Relaxed structures: amorphous SiO2/HfO2 with an oxide layer of 75% Zr and 25% Li

Each slab has the added oxide between SiO2 below and HfO2 above. Learned potentials melted, quenched and relaxed it. DFT then relaxed only its middle, for up to 12 steps.

A slab (Hf24Li2O109Si24Zr6), relaxed in r2SCAN:
165
Lattice="10.5 0 0 0 10.5 0 0 0 29" pbc="T T F"
O 3.003 5.303 5.375
O 2.218 7.992 5.408
O 0.328 6.162 5.608
O 0.389 10.054 5.645
O 3.007 0.001 5.938
O 3.948 2.685 5.928
Si 1.937 6.441 5.913
O 8.006 0.011 6.066
O 9.13 8.247 6.134
Si 4.059 4.326 6.221
O 5.602 4.932 6.155
Si 1.809 9.397 6.17
O 8.254 5.712 6.372
Si 9.46 9.825 6.429
Si 9.542 6.713 6.486
Si 3.913 1.186 6.647
O 5.473 0.71 6.803
Si 6.841 5.403 7.152
Si 6.946 0.243 7.309
O 2.064 6.485 7.538
O 3.537 4.511 7.701
O 1.465 8.93 7.733
O 9.767 10.467 7.919
O 6.519 6.773 7.976
O 10.076 6.903 8.012
O 3.166 1.264 8.093
O 7.048 4.171 8.208
O 6.835 9.361 8.179
O 7.665 1.368 8.26
Si 1.074 7.456 8.373
Si 9.141 1.09 8.935
Si 6.793 7.977 9.034
O 10.055 2.446 9.171
O 5.349 2.112 9.296
Si 3.281 4.701 9.263
Si 4.029 1.175 9.475
Si 6.081 3.574 9.458
O 1.929 3.804 9.486
O 4.573 10.211 9.825
O 4.759 4.419 9.889
O 3.037 6.134 9.924
O 5.378 7.829 9.858
O 0.93 7.498 9.974
Si 0.459 3.454 10.13
Li 9.487 6.522 10.066
O 7.974 7.699 10.056
O 8.978 0.574 10.451
O 2.966 1.45 10.634
O 7.044 3.607 10.749
Si 4.536 8.871 10.711
O 10.293 4.754 10.789
Si 2.2 7.066 10.93
O 3.048 8.422 11.106
O 0.925 2.732 11.58
Li 7.306 7.684 11.795
Si 8.438 0.864 11.938
O 6.884 0.462 11.952
Si 2.233 1.797 12.004
O 5.328 8.969 12.126
O 1.744 6.309 12.234
Si 7.241 3.527 12.353
O 8.469 2.428 12.49
O 3.232 2.866 12.752
O 1.678 0.654 12.946
Zr 0.879 4.639 12.966
O 7.591 4.968 12.982
Si 5.856 10.242 12.966
O 9.295 10.469 12.956
O 5.897 3.067 13.125
O 4.668 0.782 13.269
O 8.276 7.47 13.466
Si 4.54 2.366 13.634
O 9.939 5.476 13.887
Si 8.396 5.942 14.03
O 0.748 2.973 14.307
O 6.571 9.635 14.264
Zr 0.183 0.989 14.357
O 2.333 4.966 14.48
O 3.551 7.614 14.592
Zr 8.855 9.118 14.643
O 0.425 9.355 14.834
O 4.149 2.611 15.166
Si 2.974 6.239 15.31
O 8.862 0.654 15.407
O 7.925 5.902 15.566
Zr 2.391 8.991 15.7
Zr 2.273 3.063 15.772
O 1.377 1.105 15.949
O 4.146 10.251 15.94
Zr 5.62 8.794 16.043
O 1.71 6.925 16.145
O 4.131 5.505 16.182
O 7.908 8.769 16.272
O 4.056 8.049 17.108
O 1.77 4.218 17.288
Hf 8.218 0.488 17.368
Hf 8.092 6.336 17.538
O 6.225 10.083 17.477
O 6.322 7.477 17.621
O 2.123 9.545 17.566
O 9.939 9.966 17.585
O 2.836 1.969 17.716
O 6.278 2.016 17.692
O 9.853 7.361 17.668
O 9.697 1.926 17.817
Hf 4.597 0.861 17.85
Hf 4.707 6.162 17.991
Hf 0.954 0.71 18.088
O 9.442 4.886 18.055
Hf 0.873 6.022 18.06
O 6.635 5.039 18.245
O 2.755 6.532 18.545
O 4.345 4.489 19.11
Hf 6.158 3.336 19.211
Hf 2.637 3.479 19.227
Hf 2.808 8.494 19.206
Hf 9.793 8.74 19.238
O 4.423 9.908 19.226
O 8.026 9.995 19.24
Hf 9.818 3.347 19.257
Hf 6.325 8.802 19.269
O 0.999 4.633 19.618
O 7.997 7.413 19.613
O 0.996 9.919 19.643
O 1.02 2.102 19.669
O 4.512 2.064 19.675
O 0.872 7.396 19.7
O 4.707 7.431 19.738
O 7.991 2.596 19.757
O 2.754 3.318 21.374
O 6.251 3.319 21.371
O 9.752 3.32 21.372
O 2.754 8.566 21.358
O 6.258 8.569 21.357
O 9.761 8.566 21.355
O 6.256 6.039 21.55
O 2.756 0.791 21.562
O 6.254 0.793 21.566
O 9.757 0.793 21.559
O 2.757 6.036 21.557
O 9.756 6.039 21.555
Hf 1.007 7.154 21.838
Hf 4.506 7.155 21.837
Hf 8.006 7.157 21.836
Hf 1.006 1.907 21.854
Hf 4.505 1.908 21.858
Hf 8.006 1.908 21.855
Hf 2.755 9.815 22.946
Hf 6.256 9.817 22.947
Hf 9.758 9.815 22.943
Hf 2.756 4.571 22.956
Hf 6.255 4.575 22.951
Hf 9.754 4.572 22.953
O 1.001 3.273 23.328
O 4.507 3.276 23.331
O 8.004 3.278 23.327
O 1.006 8.518 23.314
O 4.509 8.523 23.309
O 8.008 8.524 23.309
O 1.006 0.46 23.375
O 4.502 0.463 23.381
O 8.009 0.464 23.376
O 1.006 5.716 23.371
O 4.507 5.721 23.372
O 8.003 5.722 23.37

A slab (Hf24Li2O109Si24Zr6), relaxed in r2SCAN:
165
Lattice="10.5 0 0 0 10.5 0 0 0 28" pbc="T T F"
O 5.545 3.432 5.039
O 0.218 3.483 5.034
O 7.656 1.917 5.108
O 2.867 2.865 5.073
O 0.972 0.906 5.171
O 0.403 8.743 5.228
O 8.999 10.304 5.228
O 10.279 6.094 5.345
O 8.203 4.44 5.444
Si 1.363 2.436 5.561
Si 7.058 3.302 5.656
Si 0.024 10.211 5.749
Si 9.795 4.607 5.795
O 2.228 7.192 5.758
Si 4.264 2.882 5.919
Si 7.805 0.562 5.973
Si 0.621 7.326 5.968
O 6.435 10.212 5.969
O 4.045 9.175 6.218
O 4.459 1.349 6.447
Si 3.308 7.849 6.766
Si 5.028 10.358 6.751
O 4.31 6.599 7.056
O 1.403 2.57 7.183
O 6.815 3.069 7.227
O 4.238 3.925 7.176
O 10.083 4.404 7.406
O 0.079 10.281 7.387
O 8.265 0.832 7.518
O 2.075 5.135 7.588
O 0.199 7.421 7.553
Si 3.682 5.298 7.81
Si 1.043 3.939 7.983
O 2.537 8.238 8.155
O 5.268 10.115 8.33
Si 9.358 0.05 8.439
Si 1.163 7.679 8.847
Si 6.642 3.12 8.86
O 8.475 9.354 9.002
O 5.175 2.472 9.176
O 6.961 4.689 9.212
O 2.53 1.406 9.256
O 4.122 5.506 9.342
O 10.184 0.982 9.497
O 0.894 3.404 9.515
O 8.447 6.877 9.718
O 0.199 8.589 9.789
Si 1.049 1.782 9.884
O 7.633 2.327 9.921
O 4.368 8.156 9.944
Si 5.1 9.609 9.868
Si 3.938 1.824 10.018
O 1.539 6.539 9.954
Si 9.113 8.316 10.061
Si 7.45 5.75 10.334
Si 4.499 6.623 10.46
O 4.388 0.363 10.625
O 6.45 9.285 10.665
O 6.023 6.319 10.975
O 3.54 2.94 11.11
O 1.198 1.599 11.491
Si 7.634 2.182 11.556
Si 1.848 6.572 11.597
O 8.802 8.791 11.569
O 8.141 5.193 11.666
O 3.496 6.408 11.706
Si 7.401 9.551 11.941
O 7.597 0.638 12.013
O 6.45 3.065 12.203
O 1.252 5.177 12.221
O 1.479 8.028 12.231
O 9.079 2.619 12.266
Zr 2.164 3.192 12.487
Li 9.729 4.758 12.684
Zr 1.93 9.947 13.027
Zr 6.697 4.838 13.178
O 3.757 9.346 13.193
O 6.883 8.914 13.306
O 10.404 0.508 13.628
O 2.823 1.386 13.553
Si 9.684 2.001 13.651
O 3.561 3.916 13.78
O 5.561 6.423 13.944
O 0.386 3.088 14.031
O 8.276 4.743 14.269
Zr 5.165 8.56 14.284
O 5.705 0.752 14.354
Hf 4.324 2.181 14.758
O 8.582 1.775 14.856
O 1.329 9.261 14.861
O 5.854 3.834 14.972
Hf 4.098 5.472 15.053
O 3.608 7.47 15.192
O 1.984 5.511 15.492
Zr 10.219 10.412 15.616
Hf 1.201 3.702 15.942
Hf 6.792 0.53 15.961
O 2.815 2.59 16.046
Hf 7.883 3.897 16.083
Zr 1.907 7.602 16.216
O 5.547 9.258 16.17
O 8.407 9.686 16.198
O 0.189 1.607 16.526
O 9.818 4.594 16.537
O 4.987 1.453 16.692
O 4.515 5.491 16.903
O 0.193 8.961 17.106
O 7.36 2.204 17.16
Li 3.151 1.194 17.469
O 7.292 5.091 17.462
O 2.909 8.847 17.56
O 1.282 6.674 17.888
O 1.234 3.7 18.003
O 6.776 7.729 18.178
Hf 8.373 8.938 18.165
Hf 5.096 8.969 18.209
O 6.828 10.358 18.22
Hf 10.339 5.397 18.383
Hf 5.655 5.629 18.446
Hf 5.792 1.856 18.508
Hf 0.185 2.011 18.521
O 1.711 0.638 18.643
Hf 1.289 9.276 18.731
O 4.978 3.663 18.907
O 9.386 7.225 18.949
O 9.602 0.068 18.959
O 4.42 0.302 18.982
O 4.415 7.218 19.034
O 9.446 3.592 19.057
O 0.337 1.949 20.611
O 5.586 1.948 20.609
O 0.338 5.45 20.612
O 5.588 5.45 20.611
O 0.338 8.948 20.61
O 5.588 8.948 20.611
O 3.059 1.947 20.805
O 8.309 1.946 20.804
O 3.059 5.445 20.806
O 8.31 5.446 20.806
O 3.06 8.944 20.806
O 8.309 8.946 20.806
Hf 4.173 0.196 21.093
Hf 9.423 0.196 21.093
Hf 4.173 3.695 21.094
Hf 9.425 3.695 21.094
Hf 4.174 7.196 21.095
Hf 9.424 7.197 21.094
Hf 1.587 1.944 22.194
Hf 6.837 1.944 22.194
Hf 1.587 5.444 22.197
Hf 6.838 5.444 22.196
Hf 1.588 8.943 22.196
Hf 6.837 8.944 22.194
O 0.292 0.198 22.567
O 2.733 0.194 22.616
O 5.541 0.199 22.567
O 7.983 0.194 22.617
O 0.291 3.698 22.568
O 2.733 3.694 22.62
O 5.542 3.698 22.566
O 7.983 3.694 22.619
O 0.291 7.2 22.57
O 2.732 7.192 22.619
O 5.541 7.198 22.57
O 7.982 7.194 22.618

A slab (Hf24Li2O109Si24Zr6), relaxed in r2SCAN:
165
Lattice="10.5 0 0 0 10.5 0 0 0 29" pbc="T T F"
O 1.528 5.65 5.376
O 10.086 7.745 5.475
O 4.692 8.739 5.516
O 2.846 0.21 5.624
O 2.357 2.89 5.577
O 7.409 8.107 5.563
O 0.362 1.265 5.651
O 3.949 4.829 6.001
O 2.122 8.178 5.995
O 8.904 10.155 6.045
Si 1.901 1.433 6.139
Si 2.369 4.428 6.13
Si 0.961 7.053 6.057
Si 8.849 8.543 6.196
Si 3.306 9.261 6.223
O 8.444 2.309 6.276
O 6.804 4.389 6.289
Si 5.981 8.136 6.327
Si 9.491 1.085 6.496
Si 5.364 5.053 6.77
O 5.612 6.641 6.81
Si 8.04 3.655 7.1
O 9.398 4.539 7.352
O 1.598 4.3 7.586
O 0.579 6.617 7.574
O 6.166 9.104 7.635
O 1.927 1.31 7.772
O 8.875 8.168 7.77
O 3.611 9.394 7.822
O 9.86 1.13 8.084
Si 0.256 5.11 8.09
O 5.057 4.369 8.201
O 7.438 3.297 8.577
Si 4.966 9.235 8.713
Si 0.757 1.27 8.888
Si 8.943 7.885 9.405
Si 4.383 4.097 9.617
O 0.312 4.604 9.578
O 3.052 3.25 9.73
O 4.534 8.02 9.721
O 1.138 10.414 9.68
O 5.316 10.482 9.702
O 9.449 6.445 9.862
O 7.394 8.037 9.968
O 0.695 2.321 10.083
Si 7.172 3.303 10.149
O 4.109 5.508 10.339
O 5.532 3.27 10.447
O 9.691 8.995 10.362
O 7.619 1.926 10.86
Si 1.881 3.092 10.867
O 7.532 4.695 10.907
Si 0.219 5.474 10.924
Si 4.42 6.962 10.899
O 1.102 6.829 10.99
Si 0.402 9.864 10.988
Zr 6.193 0.625 11.335
O 1.479 4.444 11.636
Si 7.067 7.914 11.554
O 5.798 6.886 11.729
O 1.578 9.14 11.862
O 10.337 0.459 12.045
O 2.496 2.043 11.967
O 6.754 9.39 12.125
Li 5.635 4.505 12.24
O 9.75 5.08 12.187
Si 8.197 5.406 12.233
O 3.39 7.217 12.153
Si 1.783 7.594 12.191
O 8.15 7.037 12.369
O 5.003 1.491 12.672
Si 3.69 2.413 12.986
O 3.941 4.011 12.954
O 7.326 4.719 13.428
Si 10.22 0.572 13.655
O 1.4 7.144 13.692
O 8.635 0.859 13.921
Hf 3.071 5.544 14.25
O 0.423 1.839 14.432
O 0.397 9.771 14.358
O 3.261 1.94 14.505
O 4.763 5.107 15.114
Zr 6.739 4.802 15.336
Hf 1.678 8.605 15.348
O 2.046 4.413 15.466
O 6.734 6.786 15.486
O 3.115 7.194 15.479
Hf 7.678 0.94 15.606
O 6.174 2.343 15.554
O 6.102 10.177 15.67
Zr 1.608 2.45 15.831
Hf 4.579 1.145 15.895
O 2.934 10.125 15.894
O 8.672 9.644 16.13
Li 4.748 6.725 16.226
O 8.317 4.25 16.481
Hf 6.994 8.431 16.544
O 3.429 2.585 17.032
O 0.946 8.819 17.254
O 0.7 3.493 17.445
O 8.331 1.336 17.479
O 8.423 6.754 17.511
O 0.94 0.948 17.553
O 0.9 6.032 17.62
O 5.318 8.085 17.583
O 4.298 5.605 17.749
O 4.478 0.512 17.836
Zr 2.565 4.717 17.83
Hf 9.583 4.967 17.813
Zr 9.572 10.063 17.936
Hf 2.625 10.168 17.99
O 7.666 9.194 18.403
O 6.051 3.253 18.752
O 2.85 8.504 19.035
Hf 4.495 7.073 19.075
Zr 1.02 7.415 19.118
Hf 4.465 2.116 19.157
Hf 7.688 2.219 19.198
Hf 0.757 2.276 19.192
O 9.404 3.458 19.196
O 2.603 3.37 19.329
Hf 8.107 7.488 19.307
O 9.928 8.665 19.379
O 2.557 0.845 19.641
O 9.709 0.883 19.641
O 2.612 6.051 19.636
O 9.709 6.104 19.66
O 6.305 6.45 19.7
O 6.174 0.958 19.765
O 0.931 2.065 21.327
O 4.432 2.063 21.329
O 7.934 2.066 21.328
O 0.934 7.313 21.326
O 4.433 7.314 21.324
O 7.932 7.316 21.326
O 0.937 4.787 21.523
O 4.435 4.787 21.523
O 7.935 4.789 21.522
O 0.939 10.038 21.524
O 4.435 10.037 21.524
O 7.935 10.039 21.523
Hf 2.688 0.652 21.814
Hf 6.185 0.653 21.813
Hf 9.687 0.652 21.811
Hf 2.686 5.902 21.81
Hf 6.185 5.902 21.81
Hf 9.686 5.902 21.809
Hf 0.935 3.315 22.912
Hf 4.435 3.317 22.913
Hf 7.936 3.317 22.911
Hf 0.936 8.566 22.911
Hf 4.435 8.564 22.911
Hf 7.934 8.566 22.91
O 2.683 2.024 23.283
O 6.185 2.024 23.283
O 9.686 2.02 23.284
O 2.686 4.465 23.34
O 6.186 4.464 23.337
O 9.685 4.462 23.334
O 2.687 7.273 23.28
O 6.184 7.273 23.281
O 9.684 7.27 23.281
O 2.686 9.714 23.342
O 6.185 9.713 23.339
O 9.686 9.71 23.334

A slab (Hf24Li2O109Si24Zr6), relaxed in r2SCAN:
165
Lattice="10.5 0 0 0 10.5 0 0 0 29" pbc="T T F"
O 2.196 9.582 5.298
O 3.457 1.497 5.437
O 4.907 9.695 5.456
O 2.229 6.995 5.583
O 3.56 4.339 5.68
O 10.252 8.343 5.813
Si 3.481 10.419 5.868
Si 1.383 8.343 6.016
O 7.583 8.795 6.068
Si 2.72 5.62 6.346
Si 3.714 2.834 6.367
Si 6.082 9.27 6.533
O 10.402 2.577 6.577
O 9.355 0.16 6.653
O 1.267 4.969 6.667
Si 9.071 9.065 6.724
O 5.261 2.635 6.887
O 6.335 0.138 7.348
Si 0.986 3.529 7.341
Si 9.438 1.567 7.434
O 5.471 8.047 7.396
O 2.467 2.821 7.464
O 3.37 10.364 7.508
O 7.912 2.169 7.586
O 3.667 6.087 7.593
O 1.453 8.596 7.622
Si 6.341 1.71 7.703
O 9.073 8.654 8.312
Si 4.519 7.212 8.405
Si 2.511 9.425 8.526
O 0.241 3.894 8.715
O 10.253 1.353 8.827
O 9.43 6.233 9.053
O 3.45 8.221 9.116
O 5.915 1.911 9.267
O 5.287 6.337 9.486
Si 8.935 7.667 9.574
O 1.8 10.385 9.577
Si 10.495 5.162 9.685
Si 0.618 0.868 10.093
O 7.436 4.873 10.13
O 7.444 7.515 10.197
O 1.301 5.874 10.319
Si 6.538 6.19 10.464
Si 6.405 2.053 10.796
O 1.154 2.22 10.774
O 8.015 2.426 10.79
O 9.876 8.059 10.806
O 9.861 4.486 11.056
Si 8.338 3.968 11.157
O 10.354 0.044 11.287
O 6.178 0.651 11.55
O 5.66 3.266 11.624
O 1.728 8.676 11.686
Si 0.151 9.037 11.811
O 5.97 5.918 11.962
Si 1.992 2.375 12.149
O 2.585 3.918 12.064
O 4.339 9.459 12.149
Zr 1.831 5.662 12.209
O 2.857 1.127 12.493
O 3.288 6.903 12.523
Si 6.192 4.443 12.648
Si 3.093 8.533 12.567
O 7.832 4.253 12.67
Si 5.346 0.087 12.819
O 10.214 8.691 13.328
O 0.966 2.508 13.512
O 5.152 1.427 13.775
O 6.239 9.627 13.799
Li 1.83 0.598 13.986
O 2.707 8.937 14.073
O 5.679 4.356 14.153
O 1.002 5.049 14.302
O 3.179 3.311 14.643
Si 1.582 3.518 14.64
Si 4.238 2.082 14.942
O 6.624 6.735 15.123
Hf 10.238 8.671 15.312
O 3.332 0.822 15.42
Zr 6.649 8.671 15.418
O 0.828 10.314 15.619
O 8.37 4.345 15.753
O 8.505 9.574 15.757
Zr 6.488 4.919 15.891
Zr 2.81 9.47 15.946
Li 9.737 0.667 16.123
O 0.966 3.296 16.134
O 9.157 7.006 16.07
O 5.12 2.7 16.181
Zr 10.083 5.127 16.181
O 1.411 7.832 16.265
O 4.76 8.592 16.278
O 6.465 6.343 17.727
O 10.003 1.303 17.893
O 6.689 3.801 17.939
O 10.406 6.257 17.945
O 6.804 8.878 17.887
O 6.701 1.241 17.997
O 3.089 1.304 17.977
O 9.905 3.851 17.959
O 3.213 6.542 18.016
O 10.126 8.89 18.015
O 3.123 3.766 18.07
Hf 8.48 7.66 18.114
O 3.026 9.094 18.058
Hf 4.864 2.421 18.214
Hf 1.411 2.49 18.168
Hf 4.888 7.717 18.212
Hf 8.328 2.408 18.439
Zr 1.45 7.632 18.351
Hf 3.206 5.124 19.531
Hf 6.607 5.109 19.506
O 8.392 6.215 19.528
Hf 6.662 10.287 19.47
Hf 10.115 10.32 19.495
Hf 10.177 5.051 19.588
Hf 3.091 10.442 19.552
O 4.896 0.933 19.692
O 1.309 0.987 19.654
O 4.949 6.24 19.782
O 8.391 0.954 19.852
O 1.274 3.626 19.893
O 4.951 3.682 19.929
O 1.439 6.176 19.868
O 4.94 8.926 19.874
O 8.391 8.904 19.913
O 8.364 3.685 20.02
O 1.355 8.964 19.991
O 3.136 4.816 21.646
O 6.638 4.818 21.645
O 10.137 4.817 21.644
O 3.133 10.064 21.626
O 6.635 10.065 21.628
O 10.137 10.066 21.627
O 3.141 2.292 21.835
O 6.64 2.294 21.836
O 10.138 2.294 21.835
O 3.138 7.54 21.829
O 6.637 7.539 21.828
O 10.137 7.539 21.827
Hf 1.39 3.408 22.131
Hf 4.889 3.408 22.132
Hf 8.388 3.41 22.131
Hf 1.388 8.657 22.111
Hf 4.888 8.656 22.111
Hf 8.388 8.655 22.111
Hf 3.139 0.818 23.214
Hf 6.639 0.819 23.215
Hf 10.139 0.819 23.214
Hf 3.137 6.076 23.225
Hf 6.637 6.076 23.225
Hf 10.137 6.075 23.224
O 1.386 4.784 23.6
O 4.887 4.784 23.599
O 8.386 4.784 23.6
O 1.387 7.225 23.644
O 4.887 7.226 23.646
O 8.387 7.225 23.646
O 1.389 10.031 23.579
O 4.886 10.03 23.578
O 8.391 10.029 23.579
O 1.389 1.969 23.651
O 4.891 1.968 23.653
O 8.389 1.968 23.653

A slab (Hf24Li2O109Si24Zr6), relaxed in r2SCAN:
165
Lattice="10.5 0 0 0 10.5 0 0 0 29" pbc="T T F"
O 2.8 1.732 5.25
O 3.78 4.45 5.344
O 2.109 9.531 5.483
O 5.702 6.305 5.599
O 2.849 6.98 5.676
Si 3.501 2.99 6.033
Si 4.111 5.93 5.994
O 8.087 7.658 6.069
Si 2.239 0.499 6.181
Si 1.842 8.138 6.324
O 0.204 7.961 6.381
O 4.866 2.257 6.523
O 8.111 5.045 6.471
Si 7.133 6.383 6.471
O 0.777 1.049 6.608
O 9.102 10.183 6.586
Si 9.228 8.556 6.838
O 8.94 2.442 6.896
Si 9.775 1.052 7.195
O 2.535 3.349 7.297
O 3.264 0.193 7.462
Si 8.142 3.76 7.497
O 4.159 5.885 7.618
O 6.579 3.515 7.774
O 2.259 8.384 7.893
Si 5.511 2.351 7.997
O 6.653 6.576 8.013
O 4.837 8.443 8.027
O 8.918 8.432 8.429
Si 3.508 9.333 8.356
Si 5.133 6.892 8.461
O 6.283 1.079 8.643
O 9.939 0.973 8.815
Si 2.794 3.078 8.867
O 8.663 4.085 9.007
O 4.367 2.756 9.066
O 1.832 1.863 9.305
O 3.478 9.755 9.875
Si 0.404 1.559 9.982
O 2.568 4.216 10.017
O 5.037 6.61 10.037
Si 8.485 8.695 9.987
Si 6.847 0.923 10.164
O 7.878 10.188 10.209
Si 8.725 3.454 10.485
O 7.639 2.252 10.612
O 10.239 2.894 10.607
O 7.249 7.807 10.594
O 9.812 8.41 10.877
O 5.541 0.77 11.109
O 0.578 0.588 11.242
Si 5.848 7.337 11.259
O 2.02 8.224 11.361
Si 3.326 9.166 11.363
Si 3.012 3.998 11.574
O 8.469 4.462 11.707
O 3.516 2.473 11.848
O 4.69 8.393 11.787
Si 0.493 8.121 11.956
O 4.161 4.98 12.091
Si 4.418 1.179 12.203
O 3.292 10.471 12.334
O 1.721 4.309 12.528
O 0.291 6.577 12.468
O 6.125 6.607 12.674
Zr 0.406 0.631 13.213
O 0.473 9.143 13.188
Si 1.236 5.615 13.389
O 5.225 1.288 13.591
Zr 8.896 4.395 13.642
Zr 4.431 6.011 13.744
O 10.1 2.612 13.847
O 2.511 6.449 13.917
O 9.079 0.275 13.979
Li 7.09 7.405 14.168
O 6.944 9.274 14.428
O 0.231 4.966 14.502
O 1.76 1.303 14.621
O 8.083 5.886 14.735
O 7.562 3.397 14.773
O 4.745 4.362 14.914
Si 8.301 9.88 15.042
Li 8.657 1.908 15.067
Hf 5.755 0.329 15.189
O 4.28 9.506 15.441
Hf 0.808 2.923 15.522
O 5.56 6.765 15.485
O 9.174 8.717 15.735
Zr 6.656 4.901 15.786
O 1.277 9.366 15.954
O 7.712 0.525 16.109
O 2.097 4.45 16.085
Hf 2.742 0.234 16.285
O 4.52 1.454 16.257
Hf 3.875 3.362 16.492
O 9.876 2.103 16.574
Si 0.003 8.745 16.649
Zr 4.78 8.07 16.917
O 2.225 2.082 16.992
O 3.03 7.055 16.959
O 5.799 3.63 17.23
O 0.038 7.272 17.378
O 6.424 9.171 17.555
O 7.26 5.516 17.717
Zr 1.848 5.772 17.722
O 3.349 9.658 17.88
O 10.188 9.73 17.95
O 10.387 4.779 18.009
O 3.446 4.536 18.116
Hf 9.11 1.081 18.17
Hf 8.933 6.165 18.387
O 8.212 2.707 18.926
O 4.92 7.676 19.021
Hf 6.522 3.773 19.12
O 0.116 1.761 19.197
O 5.073 2.405 19.377
O 1.665 7.445 19.463
O 8.644 7.784 19.478
Hf 6.724 9.041 19.491
Hf 10.231 3.593 19.667
Hf 0.132 8.691 19.689
Hf 3.379 8.819 19.661
Hf 3.573 3.545 19.799
O 8.285 10.375 19.825
O 1.573 4.481 20.033
O 8.65 5.001 20.049
O 5.043 4.851 20.16
O 1.568 9.979 20.168
O 5.058 10.001 20.173
O 3.298 3.668 21.767
O 6.798 3.667 21.768
O 10.298 3.669 21.77
O 3.299 8.917 21.767
O 6.798 8.918 21.768
O 10.297 8.919 21.766
O 3.298 0.944 21.963
O 6.799 0.945 21.965
O 10.298 0.945 21.964
O 3.298 6.195 21.965
O 6.8 6.194 21.964
O 10.299 6.197 21.961
Hf 1.547 10.332 22.249
Hf 1.548 5.082 22.252
Hf 5.048 5.082 22.252
Hf 8.549 5.082 22.252
Hf 5.048 10.332 22.252
Hf 8.547 10.333 22.251
Hf 3.299 2.418 23.35
Hf 6.798 2.419 23.352
Hf 10.299 2.418 23.352
Hf 3.299 7.668 23.352
Hf 6.8 7.667 23.351
Hf 10.299 7.667 23.35
O 1.551 3.712 23.724
O 5.044 3.713 23.725
O 8.545 3.714 23.726
O 1.546 8.963 23.723
O 5.048 8.962 23.725
O 8.547 8.962 23.724
O 1.547 1.271 23.775
O 5.048 1.272 23.776
O 8.549 1.274 23.777
O 1.547 6.522 23.777
O 5.049 6.522 23.776
O 8.551 6.521 23.777
